Relaxed surfaces of ZnGeSn4Na2 (I-42d)

Miller indices refer to the conventional cell with roughly a = 6.2 Å, c = 21.8 Å. A slab's termination, or an adsorbate's site, needn't be the most stable one. Unless it was free, the lattice is the bulk crystal's, which may come from another functional.

A (103) slab (6 Ge, 12 Na, 24 Sn and 6 Zn atoms), relaxed in r2SCAN with the first 16 atoms held:
48
Lattice="6.214 0 0 -3.107 14.4586 0 0 0 28.4773" pbc="T T F"
Na -1.007 11.782 12.16
Ge 0 0.438 12.754
Sn 4.166 2.159 12.862
Na 1.553 3.904 12.93
Sn 2.08 12.517 13.427
Zn 0 6.666 13.942
Sn 4.134 8.407 14.025
Sn 2.048 0.834 14.432
Na 1.007 9.779 14.536
Sn 5.155 4.266 14.639
Sn -2.08 11.152 15.046
Zn 0 12.893 15.129
Sn 2.08 7.042 15.644
Na 4.66 1.196 16.141
Sn 1.059 2.942 16.209
Ge 3.107 4.663 16.317
Na 2.041 2.316 7.578
Sn 4.166 6.239 7.808
Ge -0.228 4.426 8.48
Na 2.06 8.515 8.595
Sn 5.181 2.033 8.858
Sn -2.158 12.367 9.012
Na 0.924 13.668 9.495
Sn 2.137 4.915 9.574
Zn -0.221 10.654 9.619
Sn -0.954 8.089 9.802
Sn 1.056 0.562 10.271
Zn 3.014 2.461 10.437
Sn 2.199 11.056 10.868
Na 4.697 5.152 11.351
Sn 1.146 6.9 11.477
Ge 3.224 8.627 11.524
Na -1.035 7.078 16.884
Ge 3.19 10.875 17.524
Sn 1.134 12.628 17.586
Na -1.547 14.359 17.727
Sn 2.161 8.448 18.174
Zn -0.188 2.671 18.648
Sn 4.162 4.555 18.812
Sn -0.971 11.403 19.22
Zn -0.291 8.835 19.3
Sn 5.149 0.244 19.437
Sn 2.088 2.933 19.909
Na 0.881 5.882 19.987
Sn 3.989 7.189 20.077
Na 2.013 10.942 20.478
Ge 2.849 0.614 20.645
Sn -2.133 13.297 21.115

A (103) slab (6 Ge, 12 Na, 24 Sn and 6 Zn atoms), relaxed in r2SCAN with the first 16 atoms held:
48
Lattice="6.214 0 0 -3.107 14.4586 0 0 0 28.4773" pbc="T T F"
Na -1.007 11.782 12.16
Ge 0 0.438 12.754
Sn 4.166 2.159 12.862
Na 1.553 3.904 12.93
Sn 2.08 12.517 13.427
Zn 0 6.666 13.942
Sn 4.134 8.407 14.025
Sn 2.048 0.834 14.432
Na 1.007 9.779 14.536
Sn 5.155 4.266 14.639
Sn -2.08 11.152 15.046
Zn 0 12.893 15.129
Sn 2.08 7.042 15.644
Na 4.66 1.196 16.141
Sn 1.059 2.942 16.209
Ge 3.107 4.663 16.317
Na 2.04 2.302 7.562
Sn 4.163 6.213 7.814
Ge -0.25 4.397 8.529
Na 2.062 8.501 8.595
Sn 5.169 1.986 8.779
Sn -2.173 12.363 9.013
Na 0.905 13.656 9.49
Sn 2.137 4.891 9.573
Zn -0.235 10.64 9.613
Sn -0.959 8.075 9.803
Sn 1.04 0.563 10.26
Zn 3.035 2.441 10.427
Sn 2.189 11.048 10.874
Na 4.664 5.179 11.386
Sn 1.145 6.884 11.473
Ge 3.218 8.62 11.524
Na -1.03 7.078 16.872
Ge 3.183 10.885 17.519
Sn 1.137 12.637 17.582
Na -1.529 14.385 17.75
Sn 2.182 8.448 18.176
Zn -0.168 2.65 18.653
Sn 4.176 4.553 18.814
Sn -0.976 11.416 19.209
Zn -0.276 8.85 19.296
Sn 5.166 0.227 19.457
Sn 2.115 2.904 19.914
Na 0.91 5.865 19.951
Sn 4.02 7.188 20.066
Na 2.001 10.981 20.472
Ge 2.876 0.601 20.686
Sn -2.12 13.282 21.153

A (103) slab (12 Ge, 24 Na, 48 Sn and 12 Zn atoms), relaxed in r2SCAN with the first 34 atoms held:
96
Lattice="6.214 0 0 0 28.9172 0 0 0 29.0711" pbc="T T F"
Na 5.207 11.782 12.16
Na 2.1 26.241 12.16
Ge 0 0.438 12.754
Ge 3.107 14.896 12.754
Sn 4.166 2.159 12.862
Na 1.553 3.904 12.93
Sn 1.059 16.617 12.862
Na 4.66 18.363 12.93
Sn 2.08 12.517 13.427
Sn 5.187 26.976 13.427
Zn 0 6.666 13.942
Zn 3.107 21.124 13.942
Sn 4.134 8.407 14.025
Sn 1.027 22.865 14.025
Sn 2.048 0.834 14.432
Sn 5.155 15.293 14.432
Na 1.007 9.779 14.536
Na 4.114 24.238 14.536
Sn 5.155 4.266 14.639
Sn 2.048 18.725 14.639
Sn 4.134 11.152 15.046
Sn 1.027 25.611 15.046
Zn 0 12.893 15.129
Zn 3.107 27.352 15.129
Sn 2.08 7.042 15.644
Sn 5.187 21.501 15.644
Na 4.66 1.196 16.141
Na 1.553 15.655 16.141
Sn 1.059 2.942 16.209
Sn 4.166 17.4 16.209
Ge 3.107 4.663 16.317
Ge 0 19.121 16.317
Na 5.207 7.777 16.911
Na 2.1 22.235 16.911
Na 5.15 16.767 7.562
Sn 1.057 20.684 7.814
Sn 4.126 6.236 7.898
Ge 5.97 4.469 8.486
Na 2.069 8.551 8.575
Ge 2.857 18.873 8.553
Na 5.154 22.954 8.59
Sn 2.066 16.461 8.77
Sn 4.08 12.39 9.026
Sn 0.894 26.788 8.988
Sn 5.243 2.127 9.218
Na 4.003 28.12 9.21
Sn 2.098 4.841 9.6
Zn 6.014 10.675 9.621
Na 0.925 13.697 9.556
Sn 5.25 19.362 9.578
Zn 2.858 25.099 9.618
Sn 5.297 8.118 9.825
Sn 2.138 22.541 9.808
Sn 1.104 0.473 10.299
Sn 4.15 15.043 10.262
Zn 2.928 2.413 10.404
Zn 6.15 16.913 10.43
Sn 2.223 11.066 10.86
Sn 5.262 25.526 10.876
Na 4.654 5.218 11.384
Na 1.548 19.657 11.403
Sn 1.172 6.897 11.479
Ge 3.239 8.643 11.528
Sn 4.252 21.354 11.477
Ge 0.101 23.103 11.528
Ge 3.208 10.915 17.543
Ge 0.132 25.375 17.543
Sn 1.145 12.663 17.594
Sn 4.279 27.121 17.593
Na 4.655 14.361 17.668
Na 1.547 28.8 17.687
Sn 2.155 8.492 18.195
Sn 5.33 22.952 18.211
Zn 3.043 17.104 18.641
Zn 6.035 2.688 18.668
Sn 4.211 4.628 18.772
Sn 1.043 18.975 18.809
Sn 2.19 25.9 19.246
Sn 5.245 11.477 19.263
Sn 5.205 0.259 19.471
Zn 5.965 8.918 19.453
Sn 2.143 14.656 19.493
Na 4.032 20.321 19.515
Zn 2.907 23.343 19.45
Sn 2.136 2.973 19.853
Na 0.896 5.897 19.861
Sn 0.973 21.627 20.045
Sn 4.001 7.23 20.083
Sn 5.173 17.557 20.301
Na 2.047 11.064 20.481
Ge 5.964 15.144 20.519
Na 5.176 25.467 20.496
Ge 2.863 0.632 20.585
Sn 1.019 27.782 21.173
Sn 4.164 13.334 21.257
Na 2.043 17.251 21.509

A (103) slab (12 Ge, 24 Na, 48 Sn and 12 Zn atoms), relaxed in r2SCAN with the first 34 atoms held:
96
Lattice="6.214 0 0 0 28.9172 0 0 0 29.0711" pbc="T T F"
Na 5.207 11.782 12.16
Na 2.1 26.241 12.16
Ge 0 0.438 12.754
Ge 3.107 14.896 12.754
Sn 4.166 2.159 12.862
Na 1.553 3.904 12.93
Sn 1.059 16.617 12.862
Na 4.66 18.363 12.93
Sn 2.08 12.517 13.427
Sn 5.187 26.976 13.427
Zn 0 6.666 13.942
Zn 3.107 21.124 13.942
Sn 4.134 8.407 14.025
Sn 1.027 22.865 14.025
Sn 2.048 0.834 14.432
Sn 5.155 15.293 14.432
Na 1.007 9.779 14.536
Na 4.114 24.238 14.536
Sn 5.155 4.266 14.639
Sn 2.048 18.725 14.639
Sn 4.134 11.152 15.046
Sn 1.027 25.611 15.046
Zn 0 12.893 15.129
Zn 3.107 27.352 15.129
Sn 2.08 7.042 15.644
Sn 5.187 21.501 15.644
Na 4.66 1.196 16.141
Na 1.553 15.655 16.141
Sn 1.059 2.942 16.209
Sn 4.166 17.4 16.209
Ge 3.107 4.663 16.317
Ge 0 19.121 16.317
Na 5.207 7.777 16.911
Na 2.1 22.235 16.911
Na 5.148 16.775 7.567
Sn 1.056 20.682 7.82
Sn 4.12 6.221 7.895
Ge 6.009 4.446 8.373
Ge 2.863 18.871 8.529
Na 2.048 8.515 8.574
Na 5.161 22.961 8.592
Sn 2.064 16.467 8.804
Sn 4.056 12.38 9.02
Sn 0.914 26.79 8.991
Sn 5.273 2.151 9.196
Na 4.025 28.138 9.23
Na 0.914 13.668 9.482
Sn 2.08 4.846 9.603
Zn 5.985 10.65 9.616
Sn 5.247 19.363 9.58
Zn 2.87 25.1 9.612
Sn 5.274 8.095 9.827
Sn 2.143 22.541 9.813
Sn 1.114 0.478 10.295
Sn 4.151 15.031 10.266
Zn 2.957 2.423 10.406
Zn 6.135 16.908 10.434
Sn 2.197 11.065 10.867
Sn 5.275 25.526 10.874
Na 4.709 5.137 11.306
Na 1.567 19.633 11.385
Sn 1.163 6.9 11.483
Ge 3.224 8.645 11.529
Sn 4.253 21.354 11.479
Ge 0.103 23.099 11.528
Ge 3.21 10.919 17.543
Ge 0.117 25.373 17.542
Sn 1.146 12.664 17.592
Sn 4.27 27.117 17.588
Na 4.674 14.385 17.686
Na 1.602 28.88 17.765
Sn 2.168 8.491 18.197
Sn 5.304 22.953 18.204
Zn 3.028 17.109 18.637
Zn 6.064 2.677 18.665
Sn 4.221 4.622 18.776
Sn 1.044 18.986 18.805
Sn 2.167 25.922 19.244
Sn 5.25 11.477 19.258
Sn 5.187 0.255 19.468
Zn 5.977 8.917 19.459
Sn 2.14 14.655 19.491
Zn 2.878 23.368 19.455
Na 4.021 20.35 19.59
Na 0.918 5.879 19.841
Sn 2.166 2.949 19.876
Sn 4.021 7.227 20.081
Sn 0.949 21.638 20.051
Sn 5.171 17.551 20.267
Na 2.054 11.057 20.48
Ge 5.97 15.147 20.542
Na 5.155 25.502 20.497
Ge 2.902 0.654 20.699
Sn 1.013 27.797 21.176
Sn 4.163 13.335 21.251
Na 2.041 17.242 21.505

A (101) slab (8 Ge, 16 Na, 32 Sn and 8 Zn atoms), relaxed in r2SCAN with the first 22 atoms held:
64
Lattice="6.214 0 0 0 22.9629 0 0 0 26.7843" pbc="T T F"
Sn 5.155 0.214 11.765
Sn 2.048 11.696 11.765
Ge 0 4.48 11.897
Ge 3.107 15.961 11.897
Sn 5.187 8.753 11.998
Sn 2.08 20.235 11.998
Sn 4.166 2.868 12.511
Sn 1.059 14.35 12.511
Na 1.553 1.251 13.171
Na 4.66 12.732 13.171
Zn 3.107 9.8 13.392
Zn 0 21.281 13.392
Sn 1.027 8.18 14.036
Sn 4.134 19.662 14.036
Na 4.114 6.719 14.14
Na 1.007 18.201 14.14
Sn 1.027 5.258 14.243
Sn 4.134 16.74 14.243
Zn 3.107 3.639 14.888
Zn 0 15.12 14.888
Na 4.66 0.706 15.109
Na 1.553 12.188 15.109
Na 0.857 19.473 7.529
Sn 3.676 21.139 7.769
Sn 1.141 7.2 8.134
Sn 4.027 18.235 8.064
Na 4.426 8.855 8.182
Sn 1.395 10.033 8.166
Zn 5.861 22.451 8.186
Na 1.136 13.259 8.821
Zn 2.982 5.662 9.25
Na 5.099 3.067 9.301
Zn 5.962 17.026 9.425
Sn 4.065 12.228 9.666
Sn 1.137 0.798 9.877
Sn 5.382 6.448 10.235
Sn 2.181 17.908 10.272
Ge 3.144 22.052 10.316
Ge 6.15 10.66 10.392
Sn 2.095 3.447 10.515
Sn 5.132 14.793 10.579
Na 5.196 19.77 10.794
Na 2.09 8.234 11.014
Sn 1.164 22.043 15.717
Sn 4.176 10.567 15.773
Sn 5.201 4.678 16.246
Sn 2.022 16.321 16.303
Ge 6.151 8.825 16.4
Ge 3.151 20.349 16.399
Sn 5.097 13.259 16.53
Sn 2.12 1.7 16.577
Na 4.923 17.655 17.303
Ge 5.994 2.468 17.47
Ge 2.773 14.112 17.509
Na 2.178 5.011 17.652
Sn 1.926 10.122 17.656
Sn 5.348 21.25 17.718
Sn 1.703 18.732 18.042
Sn 5.701 6.816 18.211
Zn 3.46 8.133 18.366
Sn 4.247 0.962 18.656
Sn 0.916 12.656 18.72
Na 1.959 21.856 19.035
Na 4.119 11.802 19.297

A (105) slab (12 Ge, 24 Na, 48 Sn and 12 Zn atoms), relaxed in r2SCAN with the first 34 atoms held:
96
Lattice="12.428 0 0 -3.107 19.0658 0 0 0 25.6273" pbc="T T F"
Na -1.007 7.416 11.012
Na 5.207 7.416 11.012
Zn 0 2.017 11.463
Zn 6.214 2.017 11.463
Sn 2.048 18.585 11.54
Sn 8.262 18.585 11.54
Sn 4.134 3.682 11.978
Sn 10.348 3.682 11.978
Na 1.553 15.238 12.23
Na 7.767 15.238 12.23
Sn 2.08 7.812 12.423
Sn 8.294 7.812 12.423
Ge 3.107 10.284 12.363
Ge 9.321 10.284 12.363
Sn -2.048 16.911 12.731
Sn 4.166 16.911 12.731
Na 1.007 4.885 12.814
Na 7.221 4.885 12.814
Sn 1.059 11.924 12.896
Sn 7.273 11.924 12.896
Sn 2.08 1.957 13.205
Sn 8.294 1.957 13.205
Ge 0 18.551 13.264
Ge 6.214 18.551 13.264
Na -1.553 13.597 13.397
Na 4.66 13.597 13.397
Sn 4.134 6.087 13.65
Sn 10.348 6.087 13.65
Sn -1.059 10.25 14.087
Sn 5.155 10.25 14.087
Zn 0 7.752 14.165
Zn 6.214 7.752 14.165
Na 5.207 2.353 14.615
Na 11.421 2.353 14.615
Na -1.045 13.418 7.807
Sn 4.096 8.699 8.089
Sn 10.326 8.724 8.08
Zn -0.102 7.012 8.337
Zn 6.11 7.011 8.338
Sn -0.668 4.435 8.399
Sn 5.55 4.432 8.42
Na 4.233 1.397 8.885
Na 10.44 1.391 8.87
Na 7.199 9.96 8.888
Ge 9.171 15.285 8.88
Na 1.034 9.883 9.012
Na -2.006 18.249 9.006
Na 4.223 18.233 9.007
Sn 1.203 2.44 9.059
Sn 7.428 2.445 9.071
Sn 2.111 12.846 9.137
Ge 2.882 15.271 9.091
Sn 0.983 17.134 9.246
Sn 7.211 17.113 9.247
Sn 8.37 12.895 9.43
Ge 3.1 4.341 9.564
Ge 9.319 4.362 9.563
Sn 2.279 6.93 9.59
Sn 8.491 6.962 9.583
Sn 10.457 10.949 10.017
Sn 4.162 10.968 9.974
Sn 5.159 15.327 10.452
Sn -1.093 15.365 10.468
Zn -0.094 12.829 10.629
Zn 6.02 12.774 10.593
Zn 2.987 16.032 14.991
Zn 9.126 16.036 15.038
Sn 1.989 13.501 15.148
Sn 8.265 13.483 15.183
Sn 1.111 17.887 15.621
Sn 7.3 17.883 15.644
Sn 2.28 2.798 16.048
Sn 8.49 2.843 16.036
Ge 3.118 5.394 16.067
Ge 9.306 5.432 16.062
Sn -0.958 15.921 16.201
Sn 4.071 11.72 16.351
Sn 10.327 11.71 16.397
Sn 5.249 15.968 16.374
Na 4.145 18.941 16.534
Sn 1.221 7.311 16.555
Sn 7.407 7.327 16.569
Na 1.103 10.576 16.598
Na 7.336 10.6 16.636
Ge 6.007 13.542 16.587
Na 4.231 8.362 16.729
Na 10.44 8.384 16.763
Ge -0.137 13.539 16.795
Na -2.113 18.871 16.755
Sn -0.667 5.335 17.193
Zn 6.115 2.743 17.301
Zn -0.105 2.756 17.283
Sn 5.55 5.322 17.253
Sn 10.304 1.072 17.545
Sn 4.111 1.038 17.557
Na 2.068 15.416 17.814

A (001) slab (2 Ge, 4 Na, 8 Sn and 2 Zn atoms), relaxed in r2SCAN:
16
Lattice="6.214 0 0 0 6.214 0 0 0 25.8731" pbc="T T F"
Na 5.175 1.062 8.078
Sn 1.915 2.127 8.52
Sn 3.931 3.965 9.278
Ge 3.025 0.164 10.089
Zn 0.082 3.212 10.223
Sn 5.095 1.134 11.554
Sn 1.058 5.325 11.569
Na 1.553 2.199 12.937
Na 4.66 4.2 12.937
Sn 4.226 1.134 14.32
Sn 2.049 5.325 14.304
Zn 3.025 3.212 15.65
Ge 0.082 0.164 15.784
Sn 5.39 3.965 16.595
Sn 1.192 2.127 17.353
Na 4.146 1.062 17.795

A (112) slab (6 Ge, 12 Na, 24 Sn and 6 Zn atoms), relaxed in r2SCAN with the first 16 atoms held:
48
Lattice="8.7879 0 0 0 11.8944 0 0 0 26.3508" pbc="T T F"
Na 1.81 2.425 11.493
Na 4.781 8.372 11.493
Sn 5.116 0.484 12.646
Sn 1.475 6.431 12.646
Sn 8.066 0.467 12.687
Sn 7.313 6.414 12.687
Sn 4.416 3.304 13.014
Sn 2.175 9.251 13.014
Zn 2.197 4.324 14.196
Ge 6.591 4.324 14.196
Ge 0 10.271 14.196
Zn 4.394 10.271 14.196
Sn 8.766 2.77 14.356
Sn 6.613 8.718 14.356
Na 2.584 1.087 14.858
Na 4.007 7.035 14.858
Na 5.96 4.572 7.483
Na 0.631 10.519 7.483
Sn 0.831 2.003 8.477
Sn 3.76 2.168 8.457
Sn 5.76 7.951 8.477
Sn 2.831 8.115 8.457
Sn 0.034 4.545 9.355
Sn 6.556 10.493 9.355
Ge 4.41 0.042 10.063
Ge 2.181 5.99 10.063
Zn 6.544 5.81 10.155
Zn 0.047 11.757 10.155
Na 6.714 2.195 10.254
Sn 4.299 4.379 10.309
Na 8.665 8.142 10.254
Sn 2.292 10.326 10.309
Na 6.425 0.334 15.476
Na 0.166 6.282 15.476
Sn 2.982 4.716 16.779
Sn 5.873 4.816 16.779
Sn 3.609 10.664 16.779
Sn 0.718 10.763 16.779
Sn 0.095 1.672 17.104
Sn 6.496 7.619 17.104
Zn 6.504 2.468 17.819
Zn 0.087 8.415 17.819
Sn 4.155 1.316 18.04
Sn 2.436 7.263 18.04
Ge 2.082 2.833 18.542
Ge 4.509 8.78 18.542
Na 8.681 4.993 18.693
Na 6.698 10.94 18.693

A (102) slab (8 Ge, 16 Na, 32 Sn and 8 Zn atoms), relaxed in r2SCAN with the first 20 atoms held:
64
Lattice="6.214 0 0 0 25.3601 0 0 0 26.6067" pbc="T T F"
Sn 5.187 10.469 11.702
Sn 5.155 16.794 11.729
Sn 2.048 13.384 12.169
Sn 2.08 19.709 12.196
Na 4.66 1.915 12.827
Sn 1.059 0.188 13.087
Sn 1.027 6.543 13.059
Zn 3.107 4.817 13.303
Na 4.114 7.987 13.303
Zn 3.107 11.157 13.303
Ge 3.107 17.497 13.303
Na 5.207 20.668 13.303
Ge 3.107 23.838 13.303
Sn 1.027 9.432 13.547
Sn 1.059 15.787 13.52
Na 4.66 14.059 13.78
Sn 2.048 2.591 14.438
Sn 2.08 21.626 14.41
Sn 5.187 5.506 14.905
Sn 5.155 24.541 14.877
Na 3.951 10.723 7.157
Sn 0.945 3.282 7.437
Sn 0.895 9.434 7.425
Na 5.144 5.765 7.679
Sn 0.516 12.347 7.796
Ge 2.829 1.656 8.293
Zn 2.822 7.979 8.487
Zn 2.728 13.478 8.517
Sn 2.132 5.456 9.011
Sn 5.154 2.203 9.372
Sn 5.286 8.581 9.511
Sn 2.108 24.881 9.511
Na 0.844 22.019 10.027
Sn 3.894 20.63 10.07
Na 2.08 10.303 10.42
Na 1.958 16.764 10.382
Ge 0.029 12.633 10.506
Sn 4.219 14.395 10.459
Ge 0.077 6.28 10.584
Zn 5.995 25.327 10.615
Sn 4.231 4.564 10.842
Sn 4.162 23.424 10.868
Na 1.529 2.865 11.027
Zn 5.929 19.212 10.964
Ge 5.956 3.115 15.626
Na 1.591 12.917 15.566
Zn 5.919 22.115 15.642
Sn 4.228 11.213 15.757
Sn 4.15 17.801 15.77
Zn 6.039 15.851 15.927
Ge 0.042 9.457 16.006
Na 1.871 6.529 16.225
Na 1.911 24.518 16.215
Na 0.9 19.219 16.288
Sn 4.07 1.462 16.354
Sn 3.907 20.645 16.537
Sn 4.853 7.431 17.149
Sn 5.22 13.538 17.183
Sn 2.083 16.38 17.232
Sn 2.19 10.018 17.581
Ge 2.913 14.189 18.323
Na 5.149 16.356 18.752
Na 5.096 10.177 18.919
Sn 1.082 12.433 19.063

A (102) slab (8 Ge, 16 Na, 32 Sn and 8 Zn atoms), relaxed in r2SCAN with the first 20 atoms held:
64
Lattice="6.214 0 0 0 25.3601 0 0 0 26.6067" pbc="T T F"
Sn 5.187 10.469 11.702
Sn 5.155 16.794 11.729
Sn 2.048 13.384 12.169
Sn 2.08 19.709 12.196
Na 4.66 1.915 12.827
Sn 1.059 0.188 13.087
Sn 1.027 6.543 13.059
Zn 3.107 4.817 13.303
Na 4.114 7.987 13.303
Zn 3.107 11.157 13.303
Ge 3.107 17.497 13.303
Na 5.207 20.668 13.303
Ge 3.107 23.838 13.303
Sn 1.027 9.432 13.547
Sn 1.059 15.787 13.52
Na 4.66 14.059 13.78
Sn 2.048 2.591 14.438
Sn 2.08 21.626 14.41
Sn 5.187 5.506 14.905
Sn 5.155 24.541 14.877
Na 3.931 10.726 7.152
Sn 0.871 9.411 7.407
Sn 0.942 3.273 7.475
Na 5.158 5.778 7.666
Sn 0.521 12.325 7.789
Ge 2.842 1.621 8.248
Zn 2.804 7.961 8.484
Zn 2.725 13.462 8.525
Sn 2.135 5.446 9.021
Sn 5.134 2.184 9.389
Sn 5.269 8.579 9.514
Sn 2.118 24.866 9.484
Na 0.845 22.008 10.029
Sn 3.891 20.631 10.07
Na 2.075 10.306 10.409
Na 1.955 16.741 10.399
Ge 0.029 12.629 10.497
Sn 4.221 14.383 10.463
Ge 0.074 6.281 10.586
Zn 6.019 25.32 10.627
Sn 4.235 4.561 10.842
Sn 4.168 23.422 10.87
Na 1.55 2.824 11.005
Zn 5.927 19.204 10.951
Na 1.465 12.791 15.455
Ge 5.957 3.113 15.621
Zn 5.911 22.112 15.648
Sn 4.229 11.279 15.753
Sn 4.118 17.749 15.806
Ge 0.015 9.48 15.991
Zn 6.141 15.868 15.959
Na 1.871 6.555 16.239
Na 0.881 19.193 16.25
Na 1.917 24.499 16.22
Sn 4.066 1.464 16.368
Sn 3.911 20.608 16.509
Sn 4.871 7.429 17.152
Sn 5.271 13.567 17.233
Sn 2.171 10.06 17.539
Sn 2.056 16.528 17.514
Ge 2.844 14.149 18.121
Na 5.128 16.425 18.771
Na 5.07 10.242 18.875
Sn 1.109 12.432 19.127

A (102) slab (16 Ge, 32 Na, 64 Sn and 16 Zn atoms), relaxed in r2SCAN with the first 56 atoms held:
128
Lattice="6.214 0 0 0 50.7203 0 0 0 26.1478" pbc="T T F"
Na 4.66 21.185 11.243
Na 4.66 46.545 11.243
Sn 1.027 0.453 11.476
Sn 1.059 19.458 11.503
Sn 1.027 25.813 11.476
Sn 1.059 44.818 11.503
Na 4.114 1.897 11.72
Zn 3.107 5.067 11.72
Ge 3.107 11.407 11.72
Na 5.207 14.577 11.72
Ge 3.107 17.747 11.72
Zn 3.107 24.087 11.72
Na 4.114 27.257 11.72
Zn 3.107 30.427 11.72
Ge 3.107 36.767 11.72
Na 5.207 39.937 11.72
Ge 3.107 43.107 11.72
Zn 3.107 49.447 11.72
Sn 1.059 9.696 11.936
Sn 1.059 35.057 11.936
Sn 1.027 3.341 11.964
Sn 1.027 28.701 11.964
Na 4.66 7.969 12.196
Na 4.66 33.329 12.196
Sn 2.08 15.536 12.827
Sn 2.08 40.896 12.827
Sn 2.048 21.861 12.854
Sn 2.048 47.221 12.854
Sn 5.155 18.451 13.294
Sn 5.187 24.776 13.321
Sn 5.155 43.811 13.294
Sn 5.187 50.136 13.321
Na 1.553 6.982 13.951
Na 1.553 32.343 13.951
Sn 4.166 5.255 14.211
Sn 4.134 11.61 14.184
Sn 4.166 30.615 14.211
Sn 4.134 36.971 14.184
Na 2.1 0.374 14.428
Ge 0 3.544 14.428
Zn 0 9.884 14.428
Na 1.007 13.054 14.428
Zn 0 16.224 14.428
Ge 0 22.565 14.428
Na 2.1 25.735 14.428
Ge 0 28.905 14.428
Zn 0 35.245 14.428
Na 1.007 38.415 14.428
Zn 0 41.585 14.428
Ge 0 47.925 14.428
Sn 4.166 20.854 14.645
Sn 4.166 46.214 14.645
Sn 4.134 14.499 14.672
Sn 4.134 39.859 14.672
Na 1.553 19.127 14.905
Na 1.553 44.487 14.905
Sn 2.491 25.313 7.233
Sn 4.464 21.304 7.866
Sn 4.57 27.207 8.299
Na 0.771 41.115 8.257
Sn 2.396 19.423 8.409
Sn 3.987 14.568 8.484
Sn 3.905 39.869 8.477
Sn 4.118 8.254 8.595
Na 1.074 16.248 8.582
Sn 4.029 33.658 8.562
Na 1.983 10.674 8.829
Na 1.665 28.57 8.763
Na 1.987 36.134 8.806
Na 2.012 3.979 8.912
Ge 0.308 25.47 8.918
Zn 6.016 19.447 9.029
Sn 3.545 42.767 9.014
Ge 6.118 1.43 9.091
Sn 4.222 23.972 9.231
Sn 4.27 17.358 9.291
Na 1.264 22.436 9.277
Ge 5.966 6.56 9.443
Zn 5.942 13.026 9.379
Ge 5.884 32.019 9.443
Zn 5.869 38.354 9.419
Zn 5.851 43.815 9.543
Na 1.509 48.292 9.532
Sn 4.971 49.867 9.755
Sn 5.145 4.169 10.095
Sn 5.156 10.558 10.094
Sn 5.112 29.609 10.126
Sn 5.145 35.884 10.109
Sn 2.053 7.282 10.529
Sn 2.119 13.641 10.543
Sn 1.997 32.631 10.539
Sn 2.089 39.019 10.585
Sn 5.226 1.311 15.605
Sn 5.16 7.67 15.619
Sn 5.196 26.652 15.562
Sn 5.104 33.041 15.609
Sn 2.038 29.788 16.039
Sn 2.005 36.063 16.021
Sn 2.049 4.394 16.054
Sn 2.038 10.783 16.053
Sn 1.864 15.805 16.393
Na 4.616 17.379 16.616
Zn 2.744 21.857 16.605
Ge 2.859 8.391 16.705
Zn 2.762 27.318 16.729
Ge 2.777 33.653 16.705
Zn 2.835 1.925 16.768
Sn 1.115 41.699 16.916
Na 4.371 43.235 16.871
Sn 1.163 48.314 16.857
Ge 3.011 13.522 17.057
Sn 0.438 22.905 17.134
Zn 2.909 46.224 17.118
Na 5.119 10.973 17.236
Ge 3.415 40.202 17.229
Na 5.09 4.277 17.319
Na 5.094 29.537 17.342
Na 4.772 37.101 17.385
Sn 1.011 6.697 17.553
Sn 0.922 32.014 17.585
Na 4.181 49.424 17.566
Sn 0.88 0.384 17.664
Sn 0.798 25.803 17.671
Sn 5.503 46.249 17.738
Sn 1.463 38.465 17.849
Na 3.878 24.557 17.89
Sn 1.357 44.368 18.282
Sn 5.598 40.359 18.915
